Relaxed structures: Fm-3m TbTe(100) on F-43m InAs(100)

2 cells of TbTe(100) on 2 of InAs(100), with [010] along [001]; the film is strained by −0.9% and −0.9% in the plane and +0.4% along its normal. The learned potential PET-MAD placed the film on the substrate, for up to three pairs of terminations. DFT then relaxed up to 6 Å on each side of the interface, with the rest of the substrate held and the rest of the film rigid, and the same atoms of each slab alone.

The interface (16 As, 16 In, 8 Tb and 8 Te atoms), relaxed in r2SCAN+rVV10:
48
Lattice="4.3047 4.3047 0 -4.3047 4.3047 0 0 0 48" pbc="T T F"
In -4.298 4.301 6.934
As -1.806 4.308 7.059
As 1.816 4.307 7.059
In -2.152 2.154 8.659
In 2.153 2.156 8.66
As 0 2.145 10.195
As 0 6.464 10.196
In 0 0 11.705
In 0 4.305 11.705
As -2.152 4.305 13.227
As 2.152 4.305 13.227
In -2.152 2.152 14.749
In 2.152 2.152 14.749
As 0 2.152 16.27
As 0 6.457 16.27
In 0 0 17.792
In 0 4.305 17.792
As -2.152 4.305 19.314
As 2.152 4.305 19.314
In -2.152 2.152 20.836
In 2.152 2.152 20.836
As 0 2.152 22.358
As 0 6.457 22.358
In 0 0 23.88
In 0 4.305 23.88
As -2.139 4.303 25.402
As 2.138 4.304 25.402
In 2.15 2.151 26.94
In 2.149 6.455 26.941
As -0.002 1.766 28.504
As -0.004 6.838 28.505
In -0.004 4.302 28.918
Te -2.227 4.296 31.223
Te 2.218 4.306 31.222
Tb 0.002 2.202 31.51
Tb -0.01 6.4 31.51
Tb -2.109 4.311 34.262
Tb 2.096 4.29 34.262
Te -0.015 2.114 34.655
Te 0.002 6.487 34.655
Te -2.16 4.3 37.401
Te 2.145 4.3 37.401
Tb -0.008 2.144 37.95
Tb -0.008 6.449 37.95
Tb -2.161 4.301 40.362
Tb 2.143 4.301 40.362
Te -0.008 2.148 41.06
Te -0.008 6.453 41.06

The strained slab of Fm-3m TbTe(100) alone (8 Tb and 8 Te atoms), relaxed in r2SCAN+rVV10:
16
Lattice="4.3047 4.3047 0 -4.3047 4.3047 0 0 0 24" pbc="T T F"
Te -2.164 4.297 6.916
Te 2.141 4.297 6.916
Tb -0.011 2.145 7.665
Tb -0.011 6.449 7.665
Tb -2.163 4.297 10.034
Tb 2.141 4.297 10.034
Te -0.011 2.145 10.69
Te -0.011 6.45 10.69
Te -2.167 4.304 13.361
Te 2.138 4.304 13.361
Tb -0.015 2.148 13.911
Tb -0.015 6.453 13.911
Tb -2.168 4.304 16.323
Tb 2.137 4.304 16.323
Te -0.015 2.152 17.021
Te -0.015 6.456 17.021

The interface (16 As, 16 In, 8 Tb and 8 Te atoms), relaxed in r2SCAN+rVV10:
48
Lattice="4.3047 4.3047 0 -4.3047 4.3047 0 0 0 50.4" pbc="T T F"
As 2.148 4.309 6.826
In 2.151 2.656 8.742
In 2.152 5.948 8.756
As 0.004 2.158 10.196
As -0.005 6.462 10.195
In -4.281 4.311 11.743
In -0.024 4.31 11.743
As -2.152 4.305 13.255
As 2.152 4.305 13.255
In -2.152 2.152 14.777
In 2.152 2.152 14.777
As 0 2.152 16.299
As 0 6.457 16.299
In 0 0 17.821
In 0 4.305 17.821
As -2.152 4.305 19.343
As 2.152 4.305 19.343
In -2.152 2.152 20.865
In 2.152 2.152 20.865
As 0 2.152 22.387
As 0 6.457 22.387
In 0 0 23.909
In 0 4.305 23.909
As -2.152 4.305 25.431
As 2.152 4.305 25.431
In -2.151 2.176 26.936
In -2.151 6.429 26.987
As -0.034 2.128 28.483
As 0.036 6.432 28.483
In 0.292 4.286 30.039
In 4.02 4.286 30.037
As -2.149 4.747 31.273
Tb 2.157 3.063 32.487
Tb -2.148 3.599 33.763
Te -0.177 1.286 33.864
Te 0.186 5.591 33.864
Tb -0.002 1.409 36.888
Tb 0.01 5.713 36.888
Te -2.148 3.575 37.05
Te 2.157 3.554 37.102
Te 0.004 1.419 39.919
Te 0.004 5.724 39.919
Tb -2.148 3.568 40.469
Tb 2.156 3.568 40.469
Tb 0.003 1.419 42.881
Tb 0.003 5.724 42.881
Te -2.149 3.572 43.579
Te 2.156 3.572 43.579
